Relaxed surfaces of YPr2Na3O6 (Fddd)

Miller indices refer to the conventional cell with roughly a = 6.7 Å, b = 20.0 Å, c = 10.9 Å. A slab's termination, or an adsorbate's site, needn't be the most stable one. Unless it was free, the lattice is the bulk crystal's, which may come from another functional.

A (001) slab (12 Na, 24 O, 8 Pr and 4 Y atoms), relaxed in r2SCAN+rVV10:
48
Lattice="6.671 0 0 -3.3355 10.017 0 0 0 24.2816" pbc="T T F"
O 4.937 1.602 8.042
O 1.668 5.009 8.015
O -1.602 8.416 8.042
Na 0 0 8.051
Pr -0.022 3.322 8.094
Pr 3.358 6.695 8.094
Y 3.336 0 8.238
Na 3.323 3.313 8.262
Na 0.013 6.704 8.262
O 1.682 1.612 8.416
O 1.654 8.405 8.416
O -1.668 5.009 8.473
O 3.336 0 10.408
O -0.05 3.371 10.395
O 3.385 6.646 10.395
Na 1.668 5.009 10.52
Na 4.995 1.677 10.573
Na -1.66 8.34 10.573
Pr 1.64 1.667 10.826
Y -1.668 5.009 10.762
Pr 1.695 8.35 10.826
O 3.368 3.384 11.031
O -0.033 6.633 11.031
O 0 0 11.24
O -1.668 5.009 13.041
O 1.635 1.625 13.25
O 1.7 8.392 13.25
Y 0 0 13.52
Pr 3.363 3.342 13.456
Pr -0.027 6.675 13.456
Na 0.008 3.331 13.709
Na 3.327 6.686 13.709
Na 3.336 0 13.762
O 5.053 1.637 13.887
O 1.668 5.009 13.873
O -1.717 8.38 13.887
O 0 0 15.809
O 3.321 3.396 15.865
O 0.014 6.621 15.865
Na 1.681 1.696 16.019
Y 1.668 5.009 16.043
Na 1.655 8.321 16.019
Pr 5.025 1.686 16.187
O 0.066 3.407 16.24
Na -1.668 5.009 16.231
O 3.269 6.61 16.24
Pr -1.69 8.331 16.187
O 3.336 0 16.267

A (130) slab (30 Na, 60 O, 20 Pr and 10 Y atoms), relaxed in r2SCAN+rVV10:
120
Lattice="10.6481 0 0 0 14.1588 0 0 0 25.1103" pbc="T T F"
Na 2.911 2.351 7.741
Na 5.075 9.431 7.741
O 8.375 4.743 7.826
Na 5.141 4.754 7.769
O 10.469 7.032 7.818
Na 2.507 7.069 7.802
Na 2.845 11.833 7.769
O 10.259 11.822 7.826
Na 5.479 14.149 7.802
O 8.166 14.111 7.818
Pr 10.647 0.031 7.879
Pr 7.871 2.401 7.852
O 10.305 2.428 7.852
O 2.233 4.696 7.898
O 5.679 7.075 7.882
Pr 7.987 7.11 7.879
Pr 0.115 9.481 7.852
O 8.329 9.508 7.852
O 5.753 11.775 7.898
O 2.307 14.155 7.882
O 5.527 2.402 7.964
Y 0.025 4.694 7.979
O 2.459 9.482 7.964
Y 7.961 11.773 7.979
O 7.674 2.381 10.132
O 0.312 9.461 10.132
O 0.153 0.03 10.201
Pr 2.667 0.024 10.185
Na 8.013 0.009 10.183
O 5.078 0.065 10.218
O 3.047 2.37 10.233
Y 5.303 2.37 10.189
Na 10.581 2.361 10.194
O 0.191 4.707 10.154
Pr 2.68 4.72 10.186
O 5.077 4.679 10.2
Na 7.953 4.751 10.194
O 2.908 7.144 10.218
Pr 5.319 7.103 10.185
O 7.833 7.109 10.201
Na 10.621 7.088 10.183
Y 2.683 9.449 10.189
O 4.939 9.45 10.233
Na 8.053 9.441 10.194
Na 0.033 11.831 10.194
O 2.909 11.758 10.2
Pr 5.306 11.799 10.186
O 7.795 11.787 10.154
O 10.41 2.313 12.546
O 5.621 2.362 12.492
Pr 7.983 2.377 12.536
Na 5.371 4.731 12.541
O 2.365 9.442 12.492
O 8.225 9.392 12.546
Pr 0.003 9.456 12.536
Na 2.615 11.811 12.541
O 2.209 0.015 12.555
Na 5.373 0.015 12.555
O 8.331 0.015 12.555
Y 10.63 0.015 12.555
Na 2.615 2.378 12.569
Pr 0.003 4.732 12.575
O 2.365 4.747 12.619
O 8.225 4.796 12.564
Na 2.613 7.094 12.555
O 5.778 7.094 12.555
Y 8.004 7.094 12.555
O 10.303 7.094 12.555
Na 5.371 9.457 12.569
O 5.621 11.826 12.619
Pr 7.983 11.812 12.575
O 10.41 11.876 12.564
O 0.153 0 14.909
Pr 2.667 0.006 14.925
Na 8.013 0.021 14.927
Na 0.033 2.358 14.917
O 2.909 2.43 14.91
Pr 5.306 2.389 14.924
Y 2.683 4.739 14.921
O 4.939 4.739 14.878
Na 8.053 4.748 14.916
O 2.908 7.044 14.893
Pr 5.319 7.086 14.925
O 7.833 7.079 14.909
Na 10.621 7.1 14.927
Na 7.953 9.437 14.917
Pr 2.68 9.469 14.924
O 5.077 9.51 14.91
O 3.047 11.818 14.878
Y 5.303 11.819 14.921
Na 10.581 11.827 14.916
O 5.078 14.124 14.893
O 7.795 2.402 14.957
O 0.312 4.728 14.978
O 0.191 9.481 14.957
O 7.674 11.807 14.978
Y 7.961 2.415 17.131
O 2.459 4.707 17.147
Y 0.025 9.495 17.131
O 5.527 11.786 17.147
O 2.307 0.034 17.229
Pr 10.647 -0.001 17.231
O 5.753 2.413 17.213
O 5.679 7.113 17.229
Pr 7.987 7.078 17.231
O 2.233 9.493 17.213
Na 5.479 0.04 17.308
O 8.166 0.077 17.292
Na 2.845 2.355 17.341
O 10.259 2.366 17.285
Pr 0.115 4.708 17.259
O 8.329 4.681 17.258
Na 2.507 7.119 17.308
O 10.469 7.157 17.292
Na 5.141 9.435 17.341
O 8.375 9.446 17.285
Pr 7.871 11.787 17.259
O 10.305 11.76 17.258
Na 5.075 4.758 17.369
Na 2.911 11.837 17.369

A (131) slab (18 Na, 36 O, 12 Pr and 6 Y atoms), relaxed in r2SCAN+rVV10:
72
Lattice="6.2826 0 0 0.97 13.1243 0 0 0 27.4471" pbc="T T F"
Na 4.558 4.431 7.84
Na 0.169 0.059 7.857
Na 2.811 8.777 7.896
O 5.461 2.198 7.987
O 3.586 6.561 8.049
O 2.016 11.02 8.051
Pr 6.36 10.235 8.914
Pr 3.575 1.448 8.972
O 2.488 3.636 9.039
O 0.756 7.891 8.999
Y 1.837 5.85 9.056
O 5.155 12.279 9.069
O 6.084 5.031 9.743
O 1.473 0.536 9.811
O 4.219 9.419 9.793
Pr 0.418 2.735 9.874
Pr 4.927 7.116 9.854
Y 3.171 11.456 9.882
O 2.836 6.248 10.932
O 1.145 10.647 10.885
O 4.603 1.892 10.978
Na 6.349 12.773 11.044
Na 3.589 4.009 11.06
Na 1.72 8.347 11.098
Na 2.119 0.856 12.093
Na 6.623 5.261 12.129
Na 4.928 9.646 12.069
O 0.937 2.946 12.241
O 5.614 7.395 12.248
O 3.787 11.708 12.155
Y 5.313 2.165 13.186
Pr 3.565 6.559 13.214
Pr 1.781 10.914 13.196
O 4.248 4.22 13.276
O 6.954 13.078 13.294
O 2.352 8.606 13.355
O 3.361 1.376 14.092
Pr 2.148 3.423 14.233
O 1.465 5.762 14.171
O 6.011 10.028 14.153
Y 6.683 7.817 14.261
Pr 4.903 12.192 14.251
O 6.382 2.587 15.199
O 4.776 7.036 15.206
Na 5.372 4.721 15.318
O 2.896 11.399 15.292
Na 0.785 0.336 15.378
Na 3.594 9.126 15.355
Na 3.993 1.635 16.349
Na 2.124 5.973 16.387
Na 6.617 10.334 16.404
O 2.877 3.734 16.515
O 1.11 8.09 16.469
O 5.538 12.46 16.562
Pr 0.786 2.866 17.594
Pr 5.296 7.247 17.573
O 4.24 9.446 17.636
Y 3.512 11.65 17.565
O 1.494 0.563 17.654
O 5.912 4.951 17.704
O 4.957 2.091 18.448
Y 3.876 4.132 18.391
O 3.225 6.346 18.408
O 1.528 10.828 18.378
Pr 2.138 8.534 18.475
Pr 6.605 12.871 18.533
O 2.127 3.421 19.398
O 4.667 12.086 19.396
O 6.534 7.784 19.46
Na 2.902 1.205 19.551
Na 1.155 5.551 19.608
Na 5.544 9.923 19.59

A (001) slab (18 Na, 36 O, 12 Pr and 6 Y atoms), relaxed in r2SCAN+rVV10 with the first 26 atoms held:
72
Lattice="6.671 0 0 -3.3355 10.017 0 0 0 29.6057" pbc="T T F"
O 0 0 11.178
O -1.668 5.009 13.104
O 1.638 1.621 13.226
O 1.698 8.396 13.226
Y 0 0 13.472
Na 3.336 0 13.472
Na 0 3.322 13.472
Pr 3.336 3.346 13.472
Pr 0 6.671 13.472
Na 3.336 6.695 13.472
O 5.033 1.621 13.717
O -1.698 8.396 13.717
O 1.668 5.009 13.84
O 0 0 15.766
O 3.305 3.387 15.888
O 0.03 6.63 15.888
Na 1.668 1.686 16.134
Pr 5.003 1.663 16.134
Na -1.668 5.009 16.134
Y 1.668 5.009 16.134
Na 1.668 8.331 16.134
Pr -1.668 8.354 16.134
O 0.03 3.387 16.379
O 3.305 6.63 16.379
O 3.336 0 16.502
O 1.668 5.009 18.428
O 1.668 5.009 8.039
Na 0 0 8.106
O 4.936 1.603 8.057
Pr -0.029 3.323 8.118
Pr 3.365 6.694 8.118
O -1.6 8.414 8.057
Y 3.336 0 8.247
Na 3.324 3.314 8.287
Na 0.011 6.703 8.287
O 1.685 1.618 8.414
O 1.651 8.399 8.414
O -1.668 5.009 8.505
O 3.336 0 10.428
O -0.052 3.374 10.432
O 3.387 6.643 10.432
Na 1.668 5.009 10.543
Na 4.994 1.676 10.656
Na -1.659 8.341 10.656
Pr 1.647 1.672 10.809
Y -1.668 5.009 10.784
Pr 1.689 8.345 10.809
O 3.364 3.397 11.04
O -0.028 6.62 11.04
O 4.975 1.611 18.565
O -1.639 8.406 18.565
Y 3.336 0 18.821
Pr 0.021 3.336 18.797
Pr 3.315 6.681 18.797
Na 3.345 3.332 18.95
Na -0.009 6.685 18.95
Na 0 0 19.063
O 1.72 1.634 19.174
O -1.668 5.009 19.178
O 1.616 8.383 19.174
O 3.336 0 21.101
O -0.017 3.391 21.191
O 3.353 6.626 21.191
Na 5.015 1.695 21.318
Na -1.679 8.322 21.318
Y -1.668 5.009 21.358
Pr 1.697 1.686 21.488
O 3.403 3.405 21.548
Na 1.668 5.009 21.5
O -0.067 6.612 21.548
Pr 1.638 8.331 21.488
O 0 0 21.567
